Relaxed structures: amorphous Si90Y10 oxynitride with 48% N

A learned potential made each cell by melting and quenching, and DFT then relaxed it at 0 K.

A cell of the glass, with its volume free (N30O33Si36Y4), relaxed in r2SCAN+rVV10:
103
Lattice="10.9053 0 0 0 10.9053 0 0 0 10.9053" pbc="T T T"
Si 5.225 0.145 0.361
Si 3.597 2.561 0.41
Si 0.755 3.283 0.356
Y 6.129 7.716 0.412
N 4.27 9.634 0.413
O 1.339 10.736 0.481
O 4.858 3.567 0.686
Si 6.023 4.729 0.702
O 7.626 4.135 0.897
N 9.115 6.484 0.906
O 6.671 10.864 1.001
O 2.168 2.891 1.136
Si 8.243 10.514 1.291
N 10.415 3.801 1.393
O 7.994 8.841 1.434
O 4.352 1.204 1.484
Si 9.003 4.838 1.525
O 4.042 7.494 1.684
Si 0.775 10.041 1.735
N 6.005 5.948 1.849
N 10.765 8.534 1.756
Si 9.216 7.859 1.928
Si 3.697 9.068 1.929
N 2.115 9.146 2.61
O 1.429 6.36 2.773
Si 4.671 6.366 2.807
N 8.662 0.114 2.934
Si 0.953 7.846 2.91
Si 10.608 3.723 3.096
N 4.553 9.924 3.112
N 0.533 0.011 3.218
Si 4.687 0.73 3.19
N 9.335 4.91 3.243
O 6.259 0.995 3.259
N 3.807 5.033 3.35
O 9.005 7.688 3.523
O 1.198 4.029 3.633
O 10.171 2.313 3.744
Si 10.027 0.718 3.815
Si 2.23 5.3 3.773
Si 7.318 0.022 4.044
N 4.824 7.335 4.205
Si 1.417 9.853 4.217
N 6.912 9.25 4.334
O 0.693 8.395 4.448
Si 5.199 8.921 4.41
O 7.747 3.342 4.533
N 4.001 1.244 4.648
Si 8.33 4.848 4.588
Si 7.858 7.849 4.661
N 7.239 6.18 4.872
O 9.914 0.199 5.371
O 7.338 0.827 5.457
Y 4.923 5.361 5.529
N 2.132 5.742 5.454
O 2.173 10.356 5.519
Si 7.331 2.436 5.845
O 4.641 9.602 5.792
Si 3.685 10.901 5.877
Si 4.383 2.344 5.999
O 3.159 3.447 6.064
O 0.367 3.501 6.083
N 5.822 3.149 6.168
N 9.029 5.036 6.214
O 8.406 7.842 6.244
Si 1.767 4.266 6.326
Si 7.896 6.294 6.538
N 8.836 2.338 6.838
Si 9.697 0.746 6.929
Si 9.868 3.715 6.902
Si 2.452 6.482 7.037
N 4.081 1.096 7.127
N 4.091 6.363 7.365
O 1.623 7.815 7.502
O 0.203 1.174 7.586
N 6.711 5.97 7.696
N 1.709 5.109 7.8
N 8.885 10.821 8.175
O 10.29 4.02 8.468
Si 5.247 6.584 8.558
Si 4.104 0.814 8.823
N 3.225 10.275 8.807
O 7.349 3.364 9.029
Si 7.175 4.934 9.033
Si 0.562 5.086 8.995
Si 1.029 8.026 9.02
O 0.095 9.378 9.176
Y 1.312 0.569 9.351
Y 8.922 1.946 9.442
N 0.01 6.693 9.38
N 5.075 8.029 9.381
Si 9.353 9.829 9.441
O 8.591 5.611 9.455
O 5.511 0.624 9.743
O 8.714 8.294 9.75
Si 3.711 8.978 9.716
N 3.281 1.942 9.807
N 5.919 5.55 10.035
O 2.33 8.082 10.009
Si 9.381 6.831 10.105
O 0.096 2.157 10.327
O 1.19 4.552 10.368
N 9.17 10.811 10.849

A cell of the glass, with its volume free (N30O33Si36Y4), relaxed in r2SCAN+rVV10:
103
Lattice="10.9575 0 0 0 10.9575 0 0 0 10.9575" pbc="T T T"
O 2.532 9.067 0.005
Si 4.576 0.621 0.118
N 10.583 2.916 0.073
O 3.537 6.023 0.65
Si 10.863 4.471 0.739
N 5.285 1.989 0.826
Y 8.246 6.984 0.957
Si 6.961 2.285 1.099
O 7.729 0.734 1.153
Si 2.846 4.613 1.161
Y 3.827 8.282 1.386
O 3.948 10.782 1.485
O 1.283 4.771 1.561
O 9.624 4.94 1.662
O 6.566 6.809 2.227
Si 4.919 2.787 2.285
N 6.583 3.18 2.541
N 3.661 3.951 2.464
N 9.664 7.118 2.88
Si 3.929 0.187 3.135
Y 9.243 0.476 3.169
Si 9.613 5.493 3.259
N 4.174 1.798 3.49
O 4.495 7.581 3.485
Si 5.875 6.659 3.642
N 10.707 9.695 3.641
O 5.218 10.263 3.638
O 2.428 10.778 3.628
O 1.528 2.807 3.743
Si 3.078 3.066 3.836
O 8.161 4.973 3.77
N 8.007 9.281 3.819
O 2.171 8.327 3.945
Si 9.601 8.427 3.921
O 7.35 0.891 4.045
O 10.076 2.182 3.99
Si 6.826 4.095 3.99
O 10.728 4.753 4.186
N 5.423 5.109 4.159
Si 1.32 9.705 4.219
Si 6.726 10.43 4.335
Si 0.191 3.209 4.588
Si 3.494 7.806 4.802
O 6.594 7.21 4.992
Si 7.606 8.42 5.312
O 6.865 3.399 5.444
O 3.392 3.672 5.353
Si 4.262 5.139 5.47
N 3.101 6.336 5.502
N 9.18 7.777 5.594
O 1.198 9.886 5.848
N 6.68 9.725 5.931
N 4.001 8.797 6.066
N 0.63 3.023 6.275
O 8.886 2.418 6.436
O 8.666 5.101 6.525
Si 7.855 3.668 6.712
O 5.115 5.205 6.843
Si 9.174 6.596 6.859
Si 5.277 9.504 6.885
N 2.541 1.132 6.979
Si 2.229 2.813 7.133
Si 1.308 10.897 7.108
Si 10.297 2.259 7.216
Y 2.648 7.557 7.477
N 10.783 0.651 7.623
O 4.884 10.93 7.602
O 10.611 6.444 7.698
N 3.816 3.264 8.033
O 8.135 7.273 7.968
N 6.921 3.748 8.149
Si 5.225 4.22 8.115
Si 3.445 0.325 8.226
O 9.385 9.495 8.199
O 5.69 8.676 8.273
N 2.251 9.974 8.331
N 9.801 3.084 8.656
N 1.554 2.968 8.764
O 3.509 6.419 8.949
Si 10.085 10.771 8.992
Si 8.705 8.337 9.062
O 1.149 7.796 9.219
Si 10.946 6.662 9.304
Si 3.07 2.774 9.515
Si 0.217 3.596 9.495
N 8.767 0.713 9.733
N 3.552 1.119 9.785
Si 7.089 4.393 9.787
N 5.41 4.843 9.762
Si 1.459 9.395 9.823
Si 5.956 8.916 9.864
O 9.74 7.492 10.037
Si 9.154 2.37 10.105
N 0.228 5.216 10.127
Si 4.51 6.247 10.181
N 0.123 10.259 10.195
O 7.938 5.633 10.309
N 7.694 9.038 10.267
N 5.832 10.574 10.465
Si 7.568 10.803 10.617
N 7.698 3.036 10.742
N 5.251 7.685 10.728
O 3.016 3.585 10.892

A cell of the glass, with its volume free (N30O31Si35Y4), relaxed in r2SCAN+rVV10:
100
Lattice="10.8596 0 0 0 10.8596 0 0 0 10.8596" pbc="T T T"
O 2.903 8.103 0.117
Si 10.442 10.619 0.22
N 1.972 2.113 0.3
N 6.563 1.041 0.466
N 1.215 10.194 0.47
N 3.874 0.153 0.724
O 7.701 6.085 0.92
Si 2.246 0.591 1.095
Si 4.297 4.492 1.077
Si 10.236 4.437 1.256
O 3.645 5.943 1.327
O 10.698 5.964 1.372
Si 5.411 0.403 1.501
Si 3.05 7.409 1.544
N 5.91 4.094 1.672
O 9.741 10.345 1.695
Si 7.395 4.849 2.087
N 8.848 3.908 2.195
N 0.443 3.539 2.257
N 3.584 3.489 2.279
O 1.647 7.579 2.308
O 5.883 9.789 2.318
N 1.882 1.197 2.697
Si 2.021 3 2.72
Si 0.265 6.842 2.682
Y 7.623 7.823 2.743
O 4.106 8.002 2.651
N 5.19 1.367 2.918
Si 5.182 3.096 2.925
N 9.819 7.848 2.9
Si 9.827 9.492 3.128
Si 9.957 3.206 3.341
N 7.295 5.796 3.488
Si 4.951 9.059 3.469
Si 0.656 0.745 3.731
O 10.105 1.583 3.664
O 8.39 9.732 3.881
O 0.717 5.961 3.993
N 0.223 10.035 4.17
N 1.885 3.424 4.427
N 5.877 3.481 4.407
Si 4.949 0.801 4.494
O 6.027 8.249 4.505
N 4.144 10.127 4.502
Si 6.585 4.954 4.753
N 10.091 3.911 4.911
Si 0.795 4.721 5.037
O 1.385 0.872 5.297
O 6.298 0.725 5.37
O 3.909 1.775 5.423
O 5.354 5.89 5.351
Si 2.355 2.265 5.539
Si 0.748 10.154 5.847
Y 8.376 10.794 5.823
Si 5.664 7.353 5.915
Si 3.767 9.608 6.103
O 8.39 2.101 6.217
N 7.637 4.591 6.195
O 2.146 9.344 6.187
Si 9.081 3.579 6.25
O 4.238 8.051 6.37
Y 6.115 2.664 6.546
N 1.175 5.178 6.631
O 1.795 2.609 6.967
N 10.461 10.069 7.009
O 4.599 10.577 7.081
N 6.752 7.043 7.194
N 7.215 9.675 7.475
Si 6.981 5.347 7.61
Y 2.114 7.114 7.554
Si 0.889 3.828 7.656
N 9.97 3.697 7.754
N 5.62 4.4 7.971
O 9.248 7.975 7.952
Si 7.66 8.19 8.126
Si 5.916 10.486 8.074
O 6.452 1.203 8.395
Si 10.377 9.063 8.461
O 3.513 6.063 8.58
N 8.053 5.356 9.03
N 2.745 9.998 9.015
N 0.822 8.173 9.076
O 3.884 1.578 9.249
N 1.478 3.387 9.19
Si 9.087 3.991 9.226
Si 4.656 5.113 9.167
O 5.348 10.106 9.521
O 8.003 2.771 9.554
O 7.386 7.867 9.742
O 9.757 9.885 9.791
Si 3.893 10.843 9.81
Si 6.942 1.661 9.915
Si 2.947 2.762 9.889
Si 1.894 9.077 10.079
O 5.649 5.987 10.181
Si 7.23 6.315 10.206
N 4.007 4.01 10.328
Si 0.496 2.627 10.406
N 10.189 3.94 10.521
O 10.353 1.349 10.652

A cell of the glass, with its volume free (N30O33Si36Y4), relaxed in r2SCAN+rVV10:
103
Lattice="10.8484 0 0 0 10.8484 0 0 0 10.8484" pbc="T T T"
Si 4.758 9.11 0.037
Si 6.687 0.737 0.089
N 5.774 2.184 0.054
Si 1.588 2.478 0.088
N 5.045 4.692 0.17
N 9.19 9.249 0.187
Si 2.048 10.391 0.243
O 0.394 3.469 0.34
Si 10.581 8.186 0.422
O 1.36 0.974 0.69
O 0.817 9.468 0.652
O 2.967 2.946 0.809
Y 1.104 5.479 0.751
Si 4.357 6.164 0.831
N 3.527 9.932 0.958
N 5.096 7.708 1.213
Si 4.151 3.814 1.424
Si 6.518 2.696 1.537
O 7.446 4.007 1.48
Y 10.07 0.185 1.595
N 7.341 1.198 1.719
N 0.309 7.393 1.874
N 3.445 5.272 2.045
O 8.995 6.048 2.3
O 5.178 3.027 2.436
N 5.799 10.071 2.506
Si 4.084 10.409 2.59
Si 8.17 4.734 2.75
O 3.167 0.856 2.787
Si 5.42 8.389 2.829
O 0.827 2.194 2.972
N 0.541 4.924 3.036
Si 10.458 6.362 3.029
Si 7.095 0.17 3.086
O 8.529 10.269 3.237
N 0.598 10.47 3.282
N 9.141 3.519 3.446
Si 1.67 0.904 3.565
Si 0.009 3.435 3.648
Y 1.743 8.284 3.745
Si 3.197 5.172 3.814
N 4.009 9.126 3.853
N 7.163 5.27 3.971
N 6.143 7.791 4.216
O 2.616 3.701 4.326
O 4.716 5.056 4.272
O 2.57 6.497 4.384
O 6.612 0.879 4.49
N 10.485 7.261 4.495
Y 9.899 9.531 4.781
Si 7.091 6.587 5.007
N 2.388 1.155 5.147
Si 5.946 4.374 5.118
Si 8.914 3.627 5.163
Si 5.235 8.785 5.335
N 10.382 2.688 5.385
Si 3.201 2.683 5.477
N 4.906 2.827 5.562
N 7.328 3.285 5.587
O 1.22 9.471 5.586
Si 6.342 1.955 5.747
O 9.394 5.047 5.812
Si 9.835 6.582 5.927
N 8.333 7.476 5.986
O 9.063 0.339 6.122
N 6.178 5.728 6.221
N 6.607 9.499 6.222
Si 1.889 10.797 6.24
Si 10.173 1.603 6.651
N 4.486 7.978 6.666
O 2.555 3.184 6.904
Si 7.619 10.686 6.905
N 0.692 0.714 7.24
O 3.097 10.172 7.187
N 6.788 1.242 7.285
O 10.667 6.772 7.292
Si 7.541 8.338 7.265
Si 5.425 6.664 7.351
O 9.25 2.271 7.853
Si 3.484 8.729 7.866
N 8.287 9.613 8.124
O 6.633 7.397 8.206
N 2.28 7.533 8.229
O 0.193 9.138 8.202
Si 7.756 2.051 8.508
Si 2.79 3.359 8.466
O 4.494 5.942 8.451
Si 0.557 7.578 8.495
Si 0.639 10.624 8.65
O 4.369 3.218 8.78
O 6.995 3.436 8.98
O 2.224 4.825 9.002
Si 3.014 6.246 9.024
O 4.3 8.814 9.343
O 1.952 2.305 9.356
O 2.055 10.453 9.475
O 10.302 0.287 9.603
Si 8.884 10.207 9.662
N 7.909 0.849 9.788
Si 5.569 3.497 9.824
N 0.186 7.085 10.058
O 3.129 6.588 10.64
O 6.013 10.127 10.713

A cell of the glass, with its volume free (N30O33Si36Y4), relaxed in r2SCAN+rVV10:
103
Lattice="10.992 0 0 0 10.992 0 0 0 10.992" pbc="T T T"
O 6.634 5.58 0.036
N 1.805 6.956 0.182
N 3.592 9.315 0.183
Si 8.145 6.292 0.297
Si 0.016 7.07 0.327
Si 9.737 9.905 0.312
N 6.281 10.268 0.513
Si 6.657 0.923 0.733
O 9.428 3.147 0.665
Si 5.28 6.46 0.69
N 1.776 4.294 1.019
Si 7.101 8.826 1.039
O 5.271 1.681 1.128
N 10.228 0.371 1.18
N 1.36 1.907 1.217
Si 2.475 5.801 1.278
O 1.518 10.105 1.502
Si 9.354 1.803 1.594
N 4.187 5.545 1.634
N 5.906 7.742 1.739
N 8.638 9.326 1.653
Si 3.06 9.709 1.743
N 7.701 1.542 1.899
O 8.198 5.95 1.878
O 10.661 6.734 1.91
Si 0.778 0.471 1.988
Si 1.915 3.097 2.294
O 3.672 0.097 2.362
Si 4.444 1.459 2.55
N 3.587 2.915 2.607
O 6.111 3.985 2.594
Si 4.54 4.333 2.802
O 2.024 6.165 2.881
Si 9.416 6.245 2.889
N 3.383 8.51 2.89
O 9.889 2.323 3.033
Si 6.811 2.544 2.951
Si 4.992 8.106 3.183
O 0.016 9.055 3.232
Si 9.415 9.059 3.183
O 0.951 0.682 3.591
N 5.641 1.525 3.744
O 8.981 7.569 3.743
N 1.355 3.72 3.77
N 9.721 4.917 3.875
O 5.766 9.382 3.952
Si 2.27 5.088 4.104
Y 1.592 8.125 4.14
Si 9.235 3.261 4.223
O 9.089 10.169 4.341
N 7.675 2.78 4.387
N 3.914 4.885 4.372
N 5.288 7.135 4.701
Si 0.107 4.39 4.782
Si 6.65 1.612 5.122
N 1.181 5.698 5.307
Si 5.895 8.594 5.392
N 10.302 3.113 5.542
Y 0.14 1.04 5.598
Si 4.595 5.859 5.599
O 7.296 0.276 5.686
Si 8.389 10.079 5.799
O 7.445 8.737 5.894
O 2.113 9.007 6.14
O 6.12 2.334 6.412
O 3.212 6.668 6.593
N 5.253 4.942 6.822
N 4.947 8.896 6.809
Si 1.656 5.875 6.95
N 9.587 10.361 7.023
Si 5.168 3.311 7.205
Si 3.273 8.453 7.15
O 1.157 1.786 7.317
N 3.778 2.4 7.505
O 1.939 4.427 7.582
O 0.586 6.78 7.694
Si 2.186 2.831 7.944
O 6.831 7.395 8.135
Si 6.193 8.859 8.076
O 8.277 1.528 8.156
O 7.192 10.132 8.182
Y 0.334 8.756 8.406
Si 8.603 10.917 8.353
N 2.604 8.437 8.7
N 5.776 3.086 8.893
Y 5.875 5.714 8.878
Si 7.424 2.515 9.148
Si 4.236 2.097 9.177
O 5.27 9.104 9.349
O 8.41 3.823 9.383
N 2.65 2.671 9.663
O 4.575 0.62 9.758
O 9.219 10.544 9.827
O 0.199 3.496 9.902
Si 3.106 7.875 10.245
N 4.407 6.744 10.258
O 7.27 1.532 10.39
Si 9.738 4.093 10.37
Si 4.875 10.153 10.463
N 9.7 5.818 10.628
N 10.658 8.6 10.665
Si 1.487 3.042 10.863
O 7.715 7.817 10.852

A cell of the glass, with its volume free (N30O33Si36Y4), relaxed in r2SCAN+rVV10:
103
Lattice="10.7062 0 0 0 10.7062 0 0 0 10.7062" pbc="T T T"
Si 0.156 10.289 0.113
Si 3.145 9.523 0.181
Si 9.694 2.489 0.425
O 6.814 7.515 0.424
O 8.304 1.671 0.501
N 0.784 6.624 0.58
Si 2.12 5.397 0.775
O 0.227 1.468 0.882
Si 4.922 5.151 0.911
N 1.612 9.917 0.91
O 9.454 10.115 1.01
O 9.87 3.833 1.348
N 4.299 1.396 1.512
O 8.285 5.608 1.492
O 4.053 3.903 1.556
Si 8.45 0.505 1.701
Si 7.056 6.704 1.822
N 3.807 9.417 1.842
N 5.605 5.945 2.223
Si 4.974 10.682 2.225
N 6.892 0.067 2.31
O 1.776 2.547 2.349
Si 3.441 2.602 2.393
N 2.159 5.557 2.449
Si 0.891 6.667 2.395
Si 0.546 1.469 2.536
Si 2.102 9.556 2.603
Si 9.173 4.605 2.723
O 7.861 7.716 2.843
N 9.487 1.364 2.901
O 7.818 3.581 2.949
O 1.262 8.161 2.888
N 10.14 6.114 3.084
N 1.268 0.207 3.455
Y 4.086 5.27 3.737
Si 9.045 7.165 3.812
Si 8.615 2.483 3.907
N 5.042 0.112 3.953
Si 6.763 0.139 4.037
N 3.797 2.935 3.979
N 9.767 3.733 4.291
O 2.867 9.243 4.357
O 5.78 7.237 4.519
O 9.828 8.371 4.553
N 7.591 1.418 4.826
O 8.25 6.115 4.83
O 7.087 9.488 4.897
Si 3.969 10.345 5.139
Si 1.239 0.679 5.168
O 3.269 6.567 5.163
Si 2.939 2.481 5.331
N 1.132 2.409 5.446
Si 6.773 6.29 5.444
O 5.885 4.941 5.526
Si 2.96 8.04 5.525
Si 5.999 8.49 5.567
N 2.896 0.771 5.737
Si 0.03 3.775 5.709
Si 10.615 8.697 5.911
O 0.194 10.343 5.994
N 4.406 8.971 6.155
N 3.627 3.618 6.436
N 1.086 5.045 6.365
N 1.404 7.973 6.351
Si 7.138 1.384 6.512
O 6.289 2.738 6.695
Si 5.269 3.925 6.652
N 6.852 7.473 6.676
O 6.001 0.258 6.76
O 9.673 3.699 6.99
O 9.545 8.267 7.091
Si 2.442 4.432 7.312
Si 1.308 6.502 7.266
N 8.464 1.406 7.553
Si 8.027 7.832 7.901
N 2.833 5.994 7.969
O 5.406 4.551 8.125
Si 9.024 2.836 8.202
O 1.773 3.282 8.213
Y 9.473 10.301 8.216
Y 5.499 9.622 8.393
O 0.447 6.703 8.693
N 7.607 9.249 8.659
N 8.06 6.467 8.926
O 7.755 3.543 9.002
O 5.202 7.255 9.093
Si 6.161 3.737 9.343
Si 3.624 6.754 9.32
O 0.252 0.473 9.454
N 10.183 2.992 9.559
Si 1.323 2.887 9.69
O 5.277 2.423 9.771
Si 6.61 6.569 9.81
N 2.677 8.168 9.757
O 10.59 8.838 9.919
Si 1.011 7.693 9.969
N 4.184 10.542 9.984
O 2.601 2.027 10.215
Y 9.624 5.426 10.25
Si 4.111 1.45 10.486
N 6.163 4.998 10.456
O 1.369 4.217 10.637
N 3.594 5.778 10.698
